Relaxed point defects in Sc3ZrN3 (I-43m)

Each is one defect in a periodic cell, named by the atoms that it adds and removes. Nearby atoms may have rearranged, and its site needn't be the most stable one. Unless it was free, the lattice is the bulk crystal's, which may come from another functional.

O in place of one N atom (N23OSc24Zr8), relaxed in r2SCAN:
56
Lattice="0 0 -9.0761 0 9.0761 0 9.0761 0 0" pbc="T T T"
Sc 5.675 3.398 -8.041
Sc 3.398 5.675 -8.041
Sc 3.498 1.137 -7.944
N 5.694 1.137 -7.941
Zr 7.89 1.188 -7.886
N 3.402 3.402 -7.919
N 7.936 3.386 -7.935
Sc 1.137 3.498 -7.944
Sc 7.939 5.574 -7.94
N 1.137 5.694 -7.941
N 5.676 5.676 -7.92
Zr 1.188 7.89 -7.886
N 3.386 7.936 -7.935
Sc 5.574 7.939 -7.94
Sc 5.674 1.036 -5.679
N 7.948 1.139 -5.684
N 3.391 1.154 -5.666
N 1.154 3.391 -5.666
Zr 3.352 3.352 -5.727
Sc 8.04 3.402 -5.675
Sc 1.036 5.674 -5.679
Zr 5.731 5.731 -5.726
N 7.921 5.676 -5.676
N 1.139 7.948 -5.684
N 5.676 7.921 -5.676
Sc 3.402 8.04 -5.675
Sc 1.139 1.139 -5.602
Sc 7.94 7.94 -5.575
Sc 7.914 1.14 -3.503
Sc 1.14 7.914 -3.503
Sc 3.421 1.035 -3.394
O 1.143 1.143 -3.43
N 5.677 1.151 -3.403
Sc 1.035 3.421 -3.394
N 7.932 3.391 -3.401
N 1.151 5.677 -3.403
Sc 8.038 5.676 -3.4
N 3.391 7.932 -3.401
N 7.948 7.948 -3.389
Sc 5.676 8.038 -3.4
Zr 5.726 3.354 -3.349
Zr 3.354 5.726 -3.349
N 5.675 3.401 -1.156
N 3.401 5.675 -1.156
Zr 7.897 7.897 -1.19
N 3.379 1.133 -1.147
Sc 5.571 1.138 -1.138
Zr 1.17 1.17 -1.122
N 1.133 3.379 -1.147
Sc 7.94 3.499 -1.137
Sc 1.138 5.571 -1.138
N 7.94 5.696 -1.137
Sc 3.499 7.94 -1.137
N 5.696 7.94 -1.137
Sc 3.395 3.395 -1.038
Sc 5.678 5.678 -1.037

One Zr vacancy (N24Sc24Zr7), relaxed in r2SCAN:
55
Lattice="0 0 -9.0761 0 9.0761 0 9.0761 0 0" pbc="T T T"
N 3.408 3.408 -8.082
Sc 5.607 3.398 -8.028
Sc 3.398 5.607 -8.028
Sc 3.48 1.21 -7.866
N 5.663 1.153 -7.923
Zr 7.864 1.204 -7.872
N 7.93 3.363 -7.949
Sc 1.21 3.48 -7.866
Sc 7.938 5.554 -7.947
N 1.153 5.663 -7.923
N 5.651 5.651 -7.906
Zr 1.204 7.864 -7.872
N 3.363 7.93 -7.949
Sc 5.554 7.938 -7.947
N 3.408 0.994 -5.668
Sc 5.607 1.048 -5.678
N 7.93 1.128 -5.713
N 0.994 3.408 -5.668
Sc 7.993 3.393 -5.683
Sc 1.048 5.607 -5.678
Zr 5.742 5.742 -5.749
N 7.912 5.69 -5.682
N 1.128 7.93 -5.713
N 5.69 7.912 -5.682
Sc 3.393 7.993 -5.683
Sc 1.21 1.21 -5.596
Sc 7.943 7.943 -5.584
Sc 3.398 1.048 -3.469
Sc 7.938 1.129 -3.522
Sc 1.048 3.398 -3.469
Sc 1.129 7.938 -3.522
N 1.153 1.153 -3.413
N 5.651 1.17 -3.425
N 7.912 3.394 -3.386
N 1.17 5.651 -3.425
Sc 8.027 5.672 -3.404
N 3.394 7.912 -3.386
N 7.939 7.939 -3.392
Sc 5.672 8.027 -3.404
Zr 5.742 3.327 -3.334
Zr 3.327 5.742 -3.334
Zr 1.204 1.204 -1.212
N 5.69 3.394 -1.164
N 3.394 5.69 -1.164
Zr 7.883 7.883 -1.193
N 3.363 1.128 -1.146
Sc 5.554 1.129 -1.138
N 1.128 3.363 -1.146
Sc 3.393 3.393 -1.083
Sc 7.943 3.492 -1.133
Sc 1.129 5.554 -1.138
N 7.939 5.684 -1.137
Sc 3.492 7.943 -1.133
N 5.684 7.939 -1.137
Sc 5.672 5.672 -1.049

One Sc vacancy (N24Sc23Zr8), relaxed in r2SCAN:
55
Lattice="0 0 -9.0761 0 9.0761 0 9.0761 0 0" pbc="T T T"
N 5.704 1.142 -7.963
Sc 5.675 3.401 -8.044
N 1.142 5.704 -7.963
Sc 3.401 5.675 -8.044
Sc 3.52 1.13 -7.925
N 3.382 3.382 -7.909
N 7.946 3.377 -7.926
Sc 1.13 3.52 -7.925
Sc 7.929 5.575 -7.942
N 5.666 5.666 -7.919
N 3.377 7.946 -7.926
Sc 5.575 7.929 -7.942
Zr 7.878 1.2 -7.827
Zr 1.2 7.878 -7.827
Sc 5.679 1.023 -5.665
N 7.836 1.134 -5.732
N 3.532 1.163 -5.692
Zr 3.248 3.248 -5.735
Sc 8.079 3.376 -5.679
N 1.163 3.532 -5.692
Sc 1.023 5.679 -5.665
Zr 5.72 5.72 -5.725
N 7.906 5.674 -5.675
N 1.134 7.836 -5.732
N 5.674 7.906 -5.675
Sc 3.376 8.079 -5.679
Sc 7.939 7.939 -5.587
Sc 7.993 1.138 -3.557
Sc 1.138 7.993 -3.557
Sc 3.366 1.041 -3.426
N 5.681 1.16 -3.405
Sc 1.041 3.366 -3.426
N 7.945 3.38 -3.41
N 1.16 5.681 -3.405
Sc 8.043 5.678 -3.404
N 3.38 7.945 -3.41
Sc 5.678 8.043 -3.404
N 7.951 7.951 -3.395
Zr 5.742 3.333 -3.346
Zr 3.333 5.742 -3.346
N 1.124 1.124 -3.22
Zr 1.22 1.22 -1.163
N 5.685 3.405 -1.159
N 3.405 5.685 -1.159
Zr 7.88 7.88 -1.195
N 3.396 1.147 -1.134
Sc 5.583 1.133 -1.143
N 1.147 3.396 -1.134
Sc 7.947 3.5 -1.139
Sc 1.133 5.583 -1.143
N 7.939 5.695 -1.144
Sc 3.5 7.947 -1.139
N 5.695 7.939 -1.144
Sc 3.406 3.406 -1.038
Sc 5.672 5.672 -1.04

One N vacancy (N23Sc24Zr8), relaxed in r2SCAN:
55
Lattice="0 0 -9.0761 0 9.0761 0 9.0761 0 0" pbc="T T T"
Sc 5.673 3.396 -8.042
Sc 3.396 5.673 -8.042
Sc 3.501 1.14 -7.942
N 5.693 1.137 -7.941
Zr 7.882 1.192 -7.88
N 3.405 3.405 -7.917
N 7.936 3.386 -7.935
Sc 1.14 3.501 -7.942
Sc 7.939 5.572 -7.942
N 1.137 5.693 -7.941
N 5.676 5.676 -7.92
Zr 1.192 7.882 -7.88
N 3.386 7.936 -7.935
Sc 5.572 7.939 -7.942
Sc 5.675 1.035 -5.687
Sc 1.141 1.141 -5.662
N 3.394 1.147 -5.663
N 7.938 1.14 -5.687
Zr 3.34 3.34 -5.716
N 1.147 3.394 -5.663
Sc 8.039 3.398 -5.668
Sc 1.035 5.675 -5.687
Zr 5.735 5.735 -5.733
N 7.917 5.674 -5.679
N 1.14 7.938 -5.687
N 5.674 7.917 -5.679
Sc 3.398 8.039 -5.668
Sc 7.946 7.946 -5.575
Sc 7.878 1.137 -3.497
Sc 1.137 7.878 -3.497
Sc 3.475 1.033 -3.397
N 5.678 1.149 -3.402
N 7.922 3.399 -3.402
Sc 1.033 3.475 -3.397
N 1.149 5.678 -3.402
Sc 8.025 5.681 -3.4
N 3.399 7.922 -3.402
N 7.941 7.941 -3.398
Sc 5.681 8.025 -3.4
Zr 5.728 3.363 -3.342
Zr 3.363 5.728 -3.342
N 5.675 3.397 -1.155
N 3.397 5.675 -1.155
Zr 7.911 7.911 -1.2
N 3.383 1.127 -1.146
Sc 5.58 1.135 -1.13
Zr 1.185 1.185 -1.076
N 1.127 3.383 -1.146
Sc 7.948 3.5 -1.144
Sc 1.135 5.58 -1.13
N 7.938 5.697 -1.133
Sc 3.5 7.948 -1.144
N 5.697 7.938 -1.133
Sc 3.393 3.393 -1.045
Sc 5.685 5.685 -1.038
